Relaxed point defects in CdBeSe2 (Pna21)

Each is one defect in a periodic cell, named by the atoms that it adds and removes. Nearby atoms may have rearranged, and its site needn't be the most stable one. Unless it was free, the lattice is the bulk crystal's, which may come from another functional.

One interstitial Cu atom (Be16Cd16CuSe32), relaxed in r2SCAN with the lattice free:
65
Lattice="6.7986 -8.0708 6.5732 -0.0142 0.012 -13.117 -0.0207 16.1363 -13.1317" pbc="T T T"
Se 0.337 12.888 -21.947
Cd 0.603 9.013 -19.733
Cd 3.971 11.114 -19.708
Be 0.504 13.14 -19.717
Se 3.005 8.896 -18.626
Cd 2.765 5.039 -16.396
Cd 6.189 7.081 -16.392
Be 2.9 9.113 -16.391
Se 0.736 9.285 -15.77
Se 4.147 10.893 -15.778
Se 0.323 4.814 -15.408
Se 3.745 7.295 -15.406
Se 0.379 12.873 -15.341
Cd 0.585 0.98 -13.164
Cd 3.952 2.987 -13.174
Be 0.398 5.034 -13.175
Be 3.862 7.088 -13.174
Cd 0.595 9.052 -13.129
Cd 3.976 11.104 -13.14
Be 0.488 13.112 -13.102
Se 2.609 5.28 -12.596
Se 6.096 6.932 -12.601
Se 3.019 0.783 -12.097
Se 6.441 3.244 -12.066
Se 3.027 8.856 -12.091
Cu 4.89 5.08 -11.522
Cd 2.792 -3.036 -9.852
Cd 6.079 6.984 -9.853
Cd 6.183 -0.988 -9.85
Be 2.919 1.001 -9.836
Be 6.304 3.007 -9.773
Cd 2.899 5.055 -9.805
Be 2.882 9.109 -9.827
Se 0.752 1.241 -9.264
Se 4.151 2.741 -9.154
Se 0.707 9.293 -9.243
Se 4.115 10.886 -9.231
Se 3.752 -0.803 -8.813
Se 0.429 4.829 -8.844
Se 3.71 7.368 -8.722
Be 3.88 -1.014 -6.562
Cd 0.691 1.122 -6.63
Be 0.502 5.053 -6.575
Cd 4.016 3.047 -6.528
Be 3.878 7.08 -6.507
Se 2.663 -2.804 -5.928
Se 6.041 -1.232 -5.941
Se 2.661 5.263 -5.924
Se 6.051 6.834 -5.915
Se 6.428 -4.837 -5.549
Se 3.052 0.785 -5.522
Se 6.445 3.233 -5.513
Be 6.333 -5.029 -3.29
Cd 2.806 -3.045 -3.281
Cd 6.205 -1.019 -3.295
Be 2.881 0.986 -3.277
Be 6.288 3.009 -3.275
Se 0.7 1.16 -2.693
Se 4.111 2.796 -2.676
Se 3.774 -0.799 -2.256
Be 3.894 -1.026 -0.008
Se 2.673 -2.811 0.63
Se 6.057 -1.243 0.623
Se 6.425 -4.806 1.026
Be 6.303 -5.084 3.275

Ti in place of one Be atom (Be15Cd16Se32Ti, charge +2), relaxed in r2SCAN:
64
Lattice="-6.7848 -8.0323 6.5254 6.7848 -8.0323 6.5254 -6.7848 8.0323 6.5254" pbc="T T T"
Cd -0.598 -1 3.268
Se -2.674 2.8 3.899
Se 0.353 -3.232 4.299
Se -3.032 -0.775 4.294
Cd -6.143 -7.195 6.456
Cd 0.626 -7.046 6.525
Cd -2.674 -5.12 6.505
Cd 3.868 -5.017 6.474
Be 0.497 -3.006 6.526
Be -2.807 -0.93 6.506
Cd -6.097 1.118 6.512
Cd -2.807 3.057 6.529
Be -6.306 5.027 6.532
Ti -6.274 -2.998 6.561
Se -3.975 -2.802 7.211
Se -0.709 -1.22 7.154
Se -3.767 -7.253 7.562
Se 3.042 -7.252 7.561
Se -7.201 -4.937 7.599
Se -0.318 -4.801 7.566
Se -3.724 0.785 7.556
Se -7.165 3.251 7.569
Cd 2.904 -11.038 9.725
Cd -0.67 -8.9 9.719
Cd -4.032 -11.06 9.765
Be -3.89 -7.019 9.801
Be 2.908 -7.014 9.794
Be -0.48 -5.018 9.801
Cd -0.608 -1.004 9.785
Be -3.88 1.016 9.79
Be -7.273 3.014 9.804
Be -7.305 -5.076 9.908
Cd -3.96 -3.048 9.941
Cd -7.399 -0.946 9.939
Se -6.042 -6.83 10.419
Se 0.753 -6.802 10.417
Se -2.633 -5.265 10.408
Se -6.031 1.245 10.415
Se -9.442 2.793 10.41
Se -2.655 2.805 10.395
Se 0.351 -11.247 10.702
Se -3.052 -8.826 10.816
Se -6.437 -3.24 10.81
Se 0.349 -3.23 10.825
Se -9.856 -0.777 10.817
Se -3.025 -0.759 10.82
Be -3.018 -9.007 13.036
Cd -6.187 -7.039 13.046
Cd -2.784 -5.002 13.037
Be -6.307 -3.001 13.061
Be -9.707 -1.016 13.054
Be -2.909 -1.009 13.052
Se -7.537 -1.214 13.648
Se -4.133 -10.815 13.689
Se -0.798 -9.121 13.731
Se -10.939 -2.785 13.671
Se -4.148 -2.793 13.652
Se -0.768 -1.249 13.694
Se -3.772 -7.222 14.078
Se -7.157 -4.802 14.053
Be -7.319 -5.103 16.247
Cd -4.022 -11.058 16.326
Be -3.894 -7.014 16.312
Se -6.053 -6.805 16.917

Ti in place of one Be atom (Be15Cd16Se32Ti, atomic moments summing to 1.6 μB), loosely relaxed in r2SCAN:
64
Lattice="-6.7848 -8.0323 6.5254 6.7848 -8.0323 6.5254 -6.7848 8.0323 6.5254" pbc="T T T"
Cd -0.607 -0.99 3.265
Se -2.694 2.788 3.925
Se 0.353 -3.229 4.302
Se -3.026 -0.788 4.305
Cd -6.175 -7.132 6.501
Cd 0.625 -7.052 6.523
Cd -2.686 -5.066 6.518
Cd 3.942 -5.023 6.504
Be 0.512 -3.002 6.538
Be -2.783 -0.981 6.543
Cd -6.16 1.045 6.522
Cd -2.852 3.033 6.54
Be -6.303 5.024 6.537
Ti -6.263 -2.984 6.584
Se -3.823 -2.804 7.248
Se -0.657 -1.192 7.161
Se 3.026 -7.271 7.566
Se -3.753 -7.245 7.553
Se -0.291 -4.808 7.573
Se -3.744 0.766 7.554
Se -7.142 3.249 7.57
Se -7.261 -5.045 7.653
Cd 2.839 -11.059 9.736
Cd -0.64 -8.972 9.727
Cd -4.012 -11.051 9.795
Be -3.879 -7.028 9.793
Be 2.9 -7.031 9.804
Be -0.473 -5.033 9.804
Cd -0.597 -0.98 9.794
Be -3.877 1.019 9.79
Be -7.266 3.003 9.806
Be -7.322 -5.101 9.866
Cd -3.954 -3.036 9.869
Cd -7.427 -0.951 9.868
Se -6.032 -6.837 10.428
Se 0.745 -6.817 10.416
Se -2.63 -5.268 10.42
Se -6.027 1.233 10.421
Se -9.425 2.786 10.409
Se -2.656 2.803 10.395
Se 0.357 -11.25 10.566
Se -3.043 -8.812 10.821
Se -6.436 -3.242 10.777
Se 0.354 -3.23 10.823
Se -9.874 -0.78 10.824
Se -3.021 -0.758 10.827
Cd -6.199 -7.01 13.033
Cd -2.769 -5.003 13.047
Be -6.309 -3.002 13.022
Be -2.998 -8.955 13.071
Be -9.708 -1.006 13.056
Be -2.906 -1.015 13.057
Se -4.142 -2.799 13.631
Se -7.54 -1.214 13.625
Se -4.125 -10.807 13.669
Se -10.939 -2.777 13.686
Se -0.759 -1.257 13.687
Se -0.892 -9.014 13.77
Se -7.194 -4.795 14.007
Se -3.824 -7.178 14.091
Be -7.302 -5.042 16.222
Cd -4.011 -11.064 16.302
Be -3.908 -7.005 16.326
Se -6.061 -6.788 16.932

Ti in place of one Be atom (Be15Cd16Se32Ti, charge -2), loosely relaxed in r2SCAN:
64
Lattice="-6.7848 -8.0323 6.5254 6.7848 -8.0323 6.5254 -6.7848 8.0323 6.5254" pbc="T T T"
Cd -0.604 -0.935 3.118
Se -2.736 2.788 4.062
Se -3.031 -0.779 4.248
Se 0.313 -3.201 4.284
Cd -5.617 -6.224 6.13
Cd -2.921 -4.993 6.545
Be 0.4 -2.992 6.536
Be -2.931 -0.956 6.489
Cd -6.281 0.963 6.503
Be -6.357 5.105 6.549
Cd 0.701 -7.01 6.571
Cd -2.875 3.057 6.657
Ti -6.48 -3.64 6.751
Se -4.089 -2.701 7.231
Se -0.824 -1.239 7.166
Se 3.103 -7.077 7.509
Se -0.435 -4.805 7.532
Se -3.841 0.775 7.519
Se -7.118 3.261 7.565
Se -3.669 -7.327 7.66
Se -7.385 -5.437 8.038
Be 2.889 -7.018 9.728
Cd -4.041 -11.071 9.784
Cd 2.79 -11.076 9.769
Cd -0.6 -9.096 9.771
Be -0.51 -5.06 9.772
Cd -3.976 -3.035 9.849
Cd -0.689 -1.096 9.816
Cd -7.439 -0.96 9.766
Be -3.934 0.988 9.759
Be -7.282 3.013 9.802
Be -3.887 -7.067 9.863
Be -7.307 -5.127 10.155
Se -2.68 2.757 10.242
Se 0.712 -6.847 10.383
Se -2.657 -5.26 10.442
Se -6.07 1.226 10.425
Se -9.432 2.78 10.424
Se -6.002 -6.899 10.638
Se 0.369 -11.355 10.681
Se 0.345 -3.284 10.827
Se -6.428 -3.206 10.835
Se -9.85 -0.777 10.831
Se -3.079 -0.763 10.841
Se -3.021 -8.862 10.85
Cd -2.35 -12.286 12.719
Be -6.262 -2.951 13.044
Be -2.975 -8.998 13.093
Cd -2.757 -4.884 13.06
Be -9.664 -1.016 13.088
Be -2.847 -0.891 13.125
Cd -6.159 -7.119 13.239
Se -7.497 -1.195 13.647
Se -0.662 -1.08 13.566
Se -4.285 -10.703 13.739
Se -0.839 -9.267 13.675
Se -10.956 -2.748 13.686
Se -4.111 -2.707 13.671
Se -7.146 -4.77 13.962
Se -3.672 -7.14 14.06
Be -7.293 -5.068 16.147
Cd -3.999 -11.083 16.333
Be -3.887 -7.018 16.27
Se -6.093 -6.916 16.669

Ti in place of one Be atom (Be15Cd16Se32Ti, charge -4, atomic moments summing to 1.5 μB), loosely relaxed in r2SCAN:
64
Lattice="-6.7848 -8.0323 6.5254 6.7848 -8.0323 6.5254 -6.7848 8.0323 6.5254" pbc="T T T"
Cd -0.584 -0.966 3.065
Se -2.782 2.757 3.956
Se -2.971 -0.754 4.222
Se 0.32 -3.208 4.278
Cd -5.559 -6.094 6.328
Be -2.653 -0.669 6.444
Cd 0.476 -6.99 6.518
Cd 3.824 -5.105 6.482
Cd -3.159 -4.795 6.513
Be 0.439 -2.972 6.538
Cd -6.208 0.959 6.523
Be -6.372 5.113 6.5
Cd -2.797 3.123 6.551
Ti -5.747 -3.264 6.792
Se -0.542 -1.038 7.088
Se -3.507 -2.304 7.409
Se 2.894 -7.339 7.541
Se -0.521 -4.768 7.515
Se -3.748 0.934 7.546
Se -7.077 3.274 7.543
Se -3.616 -7.453 7.71
Se -7.538 -4.913 7.748
Cd -4.601 -4.193 9.184
Cd -4.022 -11.121 9.778
Cd 2.825 -11.108 9.846
Cd -0.629 -9.081 9.791
Be 2.855 -7.059 9.764
Be -0.508 -5.061 9.768
Cd -7.344 -1.037 9.78
Cd -0.834 -1.038 9.755
Be -3.837 0.965 9.839
Be -7.251 3.002 9.765
Be -3.793 -7.159 9.854
Be -7.413 -5.065 9.902
Se 0.72 -6.86 10.392
Se -6.021 -6.843 10.411
Se -6.03 1.229 10.396
Se -9.366 2.757 10.377
Se -2.622 2.776 10.398
Se -2.561 -5.402 10.538
Se 0.375 -11.311 10.748
Se 0.313 -3.236 10.78
Se -3.21 -0.906 10.784
Se -9.808 -0.802 10.849
Se -3.031 -8.956 10.911
Se -6.584 -3.259 10.953
Cd -5.96 -6.943 13.022
Be -2.871 -1.008 12.978
Be -2.853 -9.098 13.13
Cd -2.73 -4.959 13.104
Be -6.281 -3.017 13.104
Be -9.668 -1.08 13.118
Se -0.701 -1.075 13.514
Se -4.182 -10.852 13.695
Se -0.7 -9.274 13.688
Se -10.966 -2.79 13.671
Se -4.109 -2.807 13.707
Se -7.501 -1.249 13.681
Se -3.612 -7.249 14.118
Se -7.134 -4.825 14.068
Cd -4.022 -11.049 16.329
Be -3.89 -7.036 16.336
Be -7.197 -5.087 16.274
Se -6.078 -6.927 16.86

Ti in place of one Be atom (Be15Cd16Se32Ti, charge -3, atomic moments summing to 0.9 μB), relaxed in r2SCAN:
64
Lattice="-6.7848 -8.0323 6.5254 6.7848 -8.0323 6.5254 -6.7848 8.0323 6.5254" pbc="T T T"
Cd -0.586 -0.971 3.054
Se -2.79 2.76 3.954
Se -2.977 -0.76 4.221
Se 0.317 -3.205 4.273
Cd -5.565 -6.089 6.317
Be -2.673 -0.669 6.432
Cd 0.475 -6.997 6.52
Cd 3.848 -5.092 6.474
Cd -3.119 -4.81 6.514
Be 0.442 -2.97 6.531
Cd -6.173 0.972 6.516
Cd -2.775 3.145 6.55
Be -6.377 5.103 6.497
Ti -5.708 -3.258 6.831
Se -0.571 -1.054 7.109
Se 2.901 -7.312 7.537
Se -0.526 -4.761 7.507
Se -3.574 -2.285 7.46
Se -3.727 0.952 7.545
Se -7.085 3.253 7.537
Se -3.629 -7.426 7.681
Se -7.507 -4.911 7.753
Cd -4.602 -4.201 9.218
Cd -4.03 -11.13 9.771
Cd 2.817 -11.105 9.82
Cd -0.609 -9.105 9.804
Be -3.801 -7.169 9.843
Be 2.849 -7.055 9.764
Be -0.523 -5.056 9.759
Cd -7.338 -1.033 9.801
Cd -0.819 -1.026 9.792
Be -3.835 0.967 9.844
Be -7.258 2.999 9.768
Be -7.431 -5.074 9.916
Se 0.706 -6.859 10.385
Se -6.027 -6.849 10.413
Se -6.032 1.23 10.4
Se -9.379 2.761 10.377
Se -2.617 2.778 10.395
Se -2.588 -5.396 10.522
Se 0.387 -11.333 10.79
Se 0.309 -3.243 10.776
Se -3.208 -0.902 10.783
Se -9.799 -0.803 10.843
Se -3.025 -8.961 10.888
Se -6.562 -3.271 10.937
Cd -5.982 -6.965 13.027
Be -2.869 -0.994 12.977
Be -2.861 -9.105 13.108
Cd -2.742 -4.959 13.1
Be -6.271 -3.02 13.1
Be -9.675 -1.076 13.108
Se -0.7 -1.082 13.513
Se -4.176 -10.857 13.691
Se -0.694 -9.268 13.698
Se -10.972 -2.785 13.669
Se -4.108 -2.797 13.696
Se -7.504 -1.256 13.689
Se -3.62 -7.26 14.102
Se -7.119 -4.827 14.071
Cd -4.03 -11.046 16.328
Be -3.878 -7.042 16.325
Be -7.198 -5.089 16.279
Se -6.059 -6.915 16.869

Ti in place of one Be atom (Be15Cd16Se32Ti, charge -1, atomic moments summing to 2.1 μB), loosely relaxed in r2SCAN:
64
Lattice="-6.7848 -8.0323 6.5254 6.7848 -8.0323 6.5254 -6.7848 8.0323 6.5254" pbc="T T T"
Cd -0.602 -0.954 3.249
Se -2.701 2.816 3.989
Se 0.351 -3.206 4.301
Se -3.032 -0.761 4.262
Cd -6.066 -7.176 6.437
Cd 0.654 -7.032 6.524
Cd -2.722 -4.989 6.528
Be 0.471 -2.972 6.543
Be -2.89 -0.985 6.51
Cd -6.247 0.993 6.507
Be -6.306 5.036 6.543
Cd -2.864 3.04 6.602
Ti -6.515 -3.314 6.687
Se -3.995 -2.79 7.178
Se -0.76 -1.21 7.166
Se 3.069 -7.131 7.514
Se -3.806 0.765 7.531
Se -3.689 -7.225 7.578
Se -0.315 -4.793 7.559
Se -7.136 3.259 7.564
Se -7.27 -5.367 7.855
Cd -0.602 -9.01 9.741
Cd -4.002 -11.022 9.807
Cd 2.771 -11.042 9.758
Be -3.865 -7.012 9.822
Be 2.902 -6.986 9.766
Be -0.475 -5.024 9.79
Cd -3.972 -3.01 9.793
Cd -0.616 -0.99 9.792
Cd -7.432 -0.949 9.795
Be -3.908 1.017 9.763
Be -7.275 3.029 9.802
Be -7.295 -5.136 10.011
Se -2.677 2.796 10.314
Se 0.743 -6.805 10.391
Se -2.634 -5.225 10.416
Se -6.052 1.244 10.411
Se -9.43 2.818 10.419
Se 0.333 -11.273 10.632
Se -5.992 -6.867 10.554
Se -3.016 -8.793 10.828
Se -6.427 -3.229 10.787
Se 0.356 -3.225 10.825
Se -9.859 -0.754 10.829
Se -3.036 -0.749 10.812
Cd -2.638 -12.793 12.954
Cd -2.77 -4.928 13.043
Be -6.286 -2.975 13.015
Be -2.989 -8.936 13.082
Cd -6.189 -7.062 13.146
Be -9.675 -0.986 13.061
Be -2.91 -0.931 13.061
Se -4.132 -2.732 13.645
Se -7.518 -1.201 13.624
Se -4.199 -10.722 13.699
Se -0.891 -9.119 13.722
Se -10.936 -2.741 13.692
Se -0.751 -1.243 13.671
Se -7.171 -4.778 13.993
Se -3.767 -7.13 14.096
Be -7.309 -5.011 16.204
Cd -3.999 -11.045 16.309
Be -3.888 -6.981 16.323
Se -6.062 -6.793 16.884

Ti in place of one Be atom (Be15Cd16Se32Ti, charge +1, atomic moments summing to 0.9 μB), loosely relaxed in r2SCAN:
64
Lattice="-6.7848 -8.0323 6.5254 6.7848 -8.0323 6.5254 -6.7848 8.0323 6.5254" pbc="T T T"
Cd -0.6 -0.998 3.266
Se -2.68 2.797 3.907
Se 0.351 -3.237 4.301
Se -3.027 -0.782 4.303
Cd -6.173 -7.142 6.484
Cd 0.633 -7.053 6.521
Cd -2.667 -5.119 6.505
Cd 3.924 -5.018 6.492
Be 0.508 -3.009 6.532
Be -2.801 -0.962 6.529
Cd -6.133 1.076 6.52
Cd -2.828 3.039 6.534
Be -6.302 5.029 6.533
Ti -6.258 -2.97 6.576
Se -3.875 -2.833 7.221
Se -0.686 -1.211 7.155
Se -3.77 -7.259 7.553
Se 3.038 -7.253 7.569
Se -7.222 -4.968 7.646
Se -0.292 -4.812 7.568
Se -3.74 0.767 7.563
Se -7.155 3.25 7.563
Cd 2.87 -11.043 9.733
Cd -0.652 -8.932 9.724
Cd -4.023 -11.056 9.779
Be -3.888 -7.023 9.794
Be 2.905 -7.02 9.805
Be -0.478 -5.024 9.8
Cd -0.603 -0.989 9.79
Be -3.879 1.014 9.798
Be -7.275 3.008 9.799
Be -7.308 -5.083 9.885
Cd -3.964 -3.045 9.906
Cd -7.407 -0.954 9.891
Se -6.039 -6.833 10.427
Se 0.748 -6.806 10.418
Se -2.634 -5.265 10.416
Se -6.033 1.237 10.413
Se -9.437 2.791 10.404
Se -2.657 2.805 10.398
Se 0.352 -11.239 10.632
Se -3.051 -8.817 10.811
Se -6.435 -3.235 10.798
Se 0.347 -3.228 10.823
Se -9.856 -0.779 10.812
Se -3.026 -0.77 10.823
Be -3.017 -8.983 13.047
Cd -6.203 -7.021 13.041
Cd -2.782 -5.003 13.042
Be -6.307 -2.997 13.047
Be -9.708 -1.015 13.049
Be -2.909 -1.007 13.057
Se -4.144 -2.793 13.643
Se -7.54 -1.212 13.638
Se -4.125 -10.818 13.679
Se -0.869 -9.069 13.737
Se -10.936 -2.786 13.677
Se -0.763 -1.249 13.688
Se -7.178 -4.79 14.04
Se -3.806 -7.201 14.08
Be -7.307 -5.066 16.249
Cd -4.017 -11.06 16.312
Be -3.901 -7.01 16.315
Se -6.055 -6.794 16.93

Li in place of one Be atom (Be15Cd16LiSe32, charge +1), relaxed in r2SCAN:
64
Lattice="-6.7848 -8.0323 6.5254 6.7848 -8.0323 6.5254 -6.7848 8.0323 6.5254" pbc="T T T"
Cd -0.568 -0.997 3.227
Se -2.599 2.8 3.807
Se 0.384 -3.22 4.289
Se -3.011 -0.78 4.261
Cd 3.916 -4.928 6.424
Be -2.578 -0.55 6.354
Cd -6.098 -7.15 6.491
Cd 0.646 -7.009 6.538
Cd -2.792 -5.194 6.543
Be 0.503 -3.021 6.504
Cd -6.228 1.065 6.451
Cd -2.839 3.025 6.451
Be -6.287 5.03 6.533
Se -0.748 -1.264 7.198
Se -4.772 -3.55 7.416
Se 3.132 -7.187 7.507
Se -0.39 -4.778 7.544
Se -3.797 0.754 7.522
Se -3.741 -7.376 7.622
Se -7.135 3.271 7.577
Se -6.829 -4.834 7.694
Cd -0.602 -8.986 9.744
Cd 2.826 -11.12 9.764
Cd -3.973 -11.046 9.78
Be 2.947 -6.999 9.751
Be -0.465 -5.026 9.793
Be -3.859 1.009 9.79
Be -7.235 3.008 9.81
Be -3.841 -7.07 9.852
Be -7.174 -5.056 9.935
Cd -0.569 -0.97 9.851
Cd -7.409 -0.927 9.863
Cd -4.015 -3.126 9.975
Se 0.794 -6.795 10.358
Se -5.99 1.248 10.43
Se -9.395 2.779 10.446
Se -2.62 2.789 10.373
Se -6.001 -6.858 10.471
Se -2.596 -5.295 10.46
Se 0.372 -11.259 10.551
Se 0.374 -3.236 10.818
Se -9.852 -0.77 10.847
Se -3.034 -0.814 10.767
Se -3.001 -8.839 10.861
Se -6.472 -3.2 10.881
Li 0.005 -10.811 12.794
Be -2.894 -1.011 13.012
Be -2.959 -8.907 13.117
Cd -6.234 -7.042 13.076
Cd -2.771 -5.005 13.092
Be -6.296 -2.987 13.092
Be -9.665 -1.059 13.063
Se -7.498 -1.185 13.644
Se -4.125 -10.786 13.698
Se -10.913 -2.824 13.673
Se -4.116 -2.77 13.665
Se -0.744 -1.227 13.654
Se -0.9 -8.951 13.808
Se -7.213 -4.805 14.002
Se -3.872 -7.168 14.117
Be -7.272 -5.008 16.207
Cd -3.983 -11.04 16.33
Be -3.9 -7.001 16.348
Se -6.052 -6.771 16.945

Li in place of one Be atom (Be39Cd40LiSe80, charge -1), relaxed in r2SCAN:
160
Lattice="0 16.0645 0 6.7848 8.0323 -13.0508 -13.5695 8.0323 -6.5254" pbc="T T T"
Se -7.184 19.177 -18.459
Se -7.137 27.329 -18.545
Cd -4.001 13.029 -16.324
Cd -7.382 15.084 -16.335
Cd -0.595 15.08 -16.322
Be -3.875 17.064 -16.309
Be -7.303 19.005 -16.286
Be -0.484 19.069 -16.307
Cd -3.999 21.061 -16.335
Cd -7.406 23.103 -16.335
Cd -0.611 23.115 -16.32
Be -3.877 25.104 -16.308
Be -7.265 27.1 -16.304
Be -0.483 27.109 -16.308
Se -6.029 17.257 -15.651
Se 0.742 17.286 -15.7
Se -2.646 18.847 -15.69
Se -6.04 25.314 -15.689
Se 0.741 25.322 -15.695
Se -2.647 26.895 -15.696
Se -6.426 12.841 -15.286
Se 0.367 12.841 -15.288
Se -3.023 15.262 -15.292
Se -6.434 20.854 -15.299
Se 0.362 20.873 -15.289
Se -3.03 23.309 -15.282
Cd -2.784 11.063 -13.063
Cd 4.041 11.091 -13.054
Be -9.687 15.049 -13.054
Cd 0.545 17.068 -13.07
Cd -2.804 19.101 -13.068
Cd 4.01 19.097 -13.05
Be -6.305 21.087 -13.068
Cd -6.181 25.08 -13.064
Cd 0.607 25.084 -13.06
Cd -9.57 27.133 -13.053
Be -6.296 13.054 -13.043
Be 0.496 13.062 -13.042
Be -2.908 15.052 -13.049
Be 3.849 15.137 -13.019
Cd -6.18 17.037 -13.033
Cd -9.584 19.091 -13.034
Be 0.487 21.098 -13.046
Be -9.695 23.093 -13.046
Be -2.906 23.095 -13.048
Be 3.875 23.097 -13.04
Se -4.132 13.267 -12.43
Se 2.65 13.294 -12.439
Se -7.528 14.833 -12.422
Se -0.752 14.839 -12.434
Se 5.939 14.967 -12.399
Se -4.142 21.311 -12.443
Se 2.651 21.304 -12.435
Se -7.529 22.877 -12.436
Se -0.745 22.883 -12.434
Se 6.04 22.869 -12.438
Se 3.02 8.833 -12.031
Se -7.139 11.256 -12.023
Se -0.362 11.263 -12.027
Se -10.533 16.84 -12.016
Se -3.745 16.852 -12.025
Se 2.944 16.909 -12.024
Se -7.144 19.292 -12.024
Se -0.387 19.315 -12.028
Se -10.534 24.891 -12.024
Se -3.754 24.892 -12.026
Be -3.883 9.042 -9.786
Be 2.896 9.042 -9.786
Be -7.275 11.037 -9.779
Be -0.487 11.043 -9.783
Cd -10.8 13.032 -9.792
Cd -3.995 13.035 -9.793
Cd 2.802 13.036 -9.816
Cd -7.397 15.075 -9.785
Cd -0.596 15.079 -9.8
Be -10.66 17.059 -9.767
Be -3.877 17.073 -9.787
Be 2.889 17.083 -9.78
Be -7.273 19.074 -9.782
Be -0.498 19.079 -9.789
Cd -10.783 21.061 -9.783
Cd -4.011 21.069 -9.814
Cd 2.798 21.066 -9.799
Cd -7.396 23.114 -9.802
Cd -0.609 23.117 -9.799
Be -10.667 25.11 -9.777
Se -6.043 9.25 -9.173
Se 0.733 9.254 -9.169
Se -9.43 10.825 -9.168
Se -2.652 10.827 -9.169
Se -6.038 17.289 -9.181
Se 0.727 17.293 -9.174
Se -9.435 18.856 -9.166
Se -2.664 18.868 -9.184
Se 4.135 18.858 -9.167
Se 4.102 10.821 -9.132
Se -3.041 7.24 -8.776
Se 3.759 7.246 -8.774
Se -6.416 12.834 -8.758
Se 0.367 12.839 -8.765
Se -3.025 15.277 -8.764
Se 3.733 15.28 -8.757
Se -6.428 20.875 -8.762
Se 0.363 20.876 -8.784
Se -9.817 23.306 -8.759
Se -9.804 15.267 -8.747
Cd -2.804 19.106 -6.552
Be 0.492 5.025 -6.539
Be -2.899 7.021 -6.533
Cd -12.979 9.026 -6.529
Cd -6.166 9.01 -6.536
Cd 0.614 9.007 -6.531
Cd -9.53 11.069 -6.523
Cd -2.774 11.058 -6.531
Li -13.044 13.079 -6.515
Be -6.261 13.061 -6.513
Be 0.495 13.052 -6.519
Be -9.596 15.05 -6.486
Be -2.889 15.06 -6.519
Cd -12.978 17.037 -6.521
Cd 0.613 17.027 -6.546
Cd -6.135 17.084 -6.542
Cd -9.582 19.083 -6.524
Be -13.086 21.09 -6.512
Be -6.293 21.096 -6.518
Be -9.689 23.094 -6.513
Se 2.659 5.236 -5.923
Se -7.521 6.815 -5.908
Se -0.741 6.811 -5.933
Se -10.721 13.288 -5.868
Se -4.099 13.27 -5.905
Se 2.653 13.276 -5.893
Se -0.732 14.833 -5.901
Se -7.432 14.881 -5.905
Se -10.917 21.304 -5.909
Se -4.132 21.309 -5.902
Se -0.368 19.269 -5.576
Se -10.532 8.827 -5.504
Se -3.738 8.819 -5.505
Se -7.089 11.255 -5.493
Se -0.347 11.251 -5.502
Se -10.529 16.848 -5.497
Se -3.723 16.861 -5.496
Se -7.142 19.3 -5.503
Be -0.487 3.018 -3.343
Cd -3.976 5.01 -3.253
Cd -0.603 7.032 -3.278
Be -3.876 9.041 -3.259
Be -0.477 11.031 -3.253
Cd -3.99 13.037 -3.266
Cd -0.589 15.092 -3.258
Be -3.875 17.087 -3.252
Se -2.647 2.799 -2.651
Se 0.742 17.295 -2.653
Se 0.744 9.246 -2.641
Se -2.647 10.829 -2.643
Se 0.34 4.779 -2.387
Se -3.034 7.26 -2.236
Se 0.357 12.837 -2.232
Se -3.028 15.28 -2.238

One interstitial H atom (Be16Cd16HSe32, charge +1), loosely relaxed in r2SCAN:
65
Lattice="-6.7848 -8.0323 6.5254 6.7848 -8.0323 6.5254 -6.7848 8.0323 6.5254" pbc="T T T"
Cd -0.671 -1.085 3.253
Se -2.644 2.818 3.86
Se 0.392 -3.234 4.297
Se -3.046 -0.761 4.292
Cd -6.173 -7.042 6.496
Cd 0.619 -7.044 6.503
Cd -2.75 -4.958 6.511
Cd 3.973 -4.988 6.509
Be -6.293 -2.975 6.511
Be 0.516 -3.016 6.535
Be -2.936 -0.987 6.531
Cd -6.171 1.003 6.512
Cd -2.823 3.043 6.49
Be -6.283 5.038 6.538
Se -4.141 -2.781 7.128
Se -0.784 -1.278 7.169
Se -3.726 -7.219 7.504
Se 3.041 -7.229 7.548
Se -7.148 -4.786 7.501
Se -0.329 -4.805 7.549
Se -3.743 0.809 7.551
Se -7.126 3.244 7.553
Be -3.755 -6.998 9.721
Be -7.319 -4.923 9.718
Cd -3.979 -11.04 9.759
Cd 2.778 -11.043 9.776
Cd -0.596 -8.996 9.764
Be 2.906 -6.998 9.777
Be -0.46 -5.022 9.786
Cd -3.995 -3.004 9.756
Cd -7.376 -0.965 9.764
Be -3.88 1.038 9.788
Be -7.26 3.013 9.79
Cd -0.654 -1.051 9.853
Se -6.016 -6.782 10.163
Se 0.754 -6.803 10.402
Se -2.625 -5.2 10.386
Se -6.036 1.233 10.397
Se -9.418 2.834 10.406
Se -2.652 2.817 10.406
Se 0.359 -11.234 10.809
Se -3.032 -8.794 10.796
Se -6.415 -3.217 10.796
Se 0.39 -3.241 10.827
Se -9.799 -0.772 10.805
Se -3.064 -0.766 10.823
H -5.969 -6.681 11.656
Be -2.888 -9.037 13.033
Cd -2.753 -4.941 13.019
Be -6.277 -2.974 13.033
Be -9.671 -1.006 13.034
Be -2.91 -0.991 13.058
Se -4.126 -10.799 13.661
Se -0.737 -9.235 13.655
Se -10.913 -2.772 13.657
Se -4.132 -2.778 13.663
Se -7.52 -1.209 13.654
Se -0.738 -1.202 13.662
Cd -6.226 -7.119 13.859
Se -3.653 -7.207 14.076
Se -7.192 -4.731 14.083
Cd -3.987 -11.032 16.293
Be -3.817 -6.995 16.332
Be -7.293 -4.976 16.336
Se -6.039 -6.81 16.888
